Relaxed structures from a DFT study of the reaction CH2C(C)CH2* → CH2C(C)CH* + H* on Al-terminated RuAl(100) precovered with 1.9 tmm per nm²

They can include metastable forms and reference structures, such as a clean host or a free molecule. Learned potentials proposed many of the starting structures, and made any amorphous part.

A slab (Al48C8H12Ru36), relaxed in rev-vdW-DF2 with the first 48 atoms held:
104
Lattice="10.7907 0 0 -4.1503 9.9606 0 0 0 25" pbc="T T F"
Al 0 0 6
Al 4.15 0.83 6
Al 8.3 1.66 6
Al 1.66 2.49 6
Al 5.81 3.32 6
Al -0.83 4.15 6
Al 3.32 4.98 6
Al 7.471 5.81 6
Al 0.83 6.64 6
Al 4.98 7.471 6
Al -1.66 8.3 6
Al 2.49 9.131 6
Ru 2.075 0.415 7.496
Ru 6.225 1.245 7.496
Ru -0.415 2.075 7.496
Ru 3.735 2.905 7.496
Ru 7.886 3.735 7.496
Ru 1.245 4.565 7.496
Ru 5.395 5.395 7.496
Ru -1.245 6.225 7.496
Ru 2.905 7.056 7.496
Ru 7.055 7.886 7.496
Ru 0.415 8.716 7.496
Ru 4.565 9.546 7.496
Al 0 0 8.993
Al 4.15 0.83 8.993
Al 8.3 1.66 8.993
Al 1.66 2.49 8.993
Al 5.81 3.32 8.993
Al -0.83 4.15 8.993
Al 3.32 4.98 8.993
Al 7.471 5.81 8.993
Al 0.83 6.64 8.993
Al 4.98 7.471 8.993
Al -1.66 8.3 8.993
Al 2.49 9.131 8.993
Ru 2.075 0.415 10.489
Ru 6.225 1.245 10.489
Ru -0.415 2.075 10.489
Ru 3.735 2.905 10.489
Ru 7.886 3.735 10.489
Ru 1.245 4.565 10.489
Ru 5.395 5.395 10.489
Ru -1.245 6.225 10.489
Ru 2.905 7.056 10.489
Ru 7.055 7.886 10.489
Ru 0.415 8.716 10.489
Ru 4.565 9.546 10.489
Al 4.159 0.844 11.984
Al 8.283 1.641 11.994
Al 1.668 2.519 11.979
Al 5.804 3.295 11.99
Al -0.835 4.141 11.97
Al 3.307 4.97 11.981
Al 7.497 5.811 11.975
Al 0.848 6.631 11.976
Al 4.956 7.479 11.987
Al -1.677 8.302 11.956
Al 2.523 9.162 12.002
Al 6.635 9.953 11.972
Ru 5.425 5.392 13.442
Ru 0.447 8.724 13.442
Ru 2.085 0.436 13.498
Ru -0.413 2.07 13.509
Ru 7.847 3.741 13.537
Ru -1.214 6.229 13.491
Ru 7.013 7.851 13.525
Ru 6.18 1.266 13.607
Ru 3.763 2.86 13.579
Ru 1.225 4.61 13.56
Ru 2.881 7.085 13.556
Ru 4.583 9.5 13.576
Al 3.336 4.987 14.715
Al -1.663 8.302 14.678
Al 8.291 1.656 14.773
Al 1.666 2.51 14.79
Al -0.855 4.154 14.773
Al -4.126 9.94 14.787
Al 7.548 5.828 14.925
Al 4.142 0.703 15.033
Al 5.778 3.421 15.035
Al 0.791 6.759 15.022
Al 4.969 7.329 15.015
Al 2.537 9.159 14.964
C 5.643 4.117 17.075
C 7.438 5.817 17.055
C 5.098 6.605 17.055
C 0.608 7.437 17.061
C 2.383 9.156 17.095
C 0.039 9.926 17.059
C 6.048 5.51 17.152
C 0.997 8.836 17.162
H -0.992 9.653 17.326
H 6.816 0.211 17.397
H 4.607 3.929 17.39
H 8.136 5.038 17.385
H 4.075 6.332 17.356
H 7.735 6.826 17.365
H -0.43 7.235 17.359
H 3.084 8.388 17.433
H 4.507 0.859 17.619
H 6.339 3.443 17.598
H 1.299 6.769 17.599
H 5.433 7.502 17.598
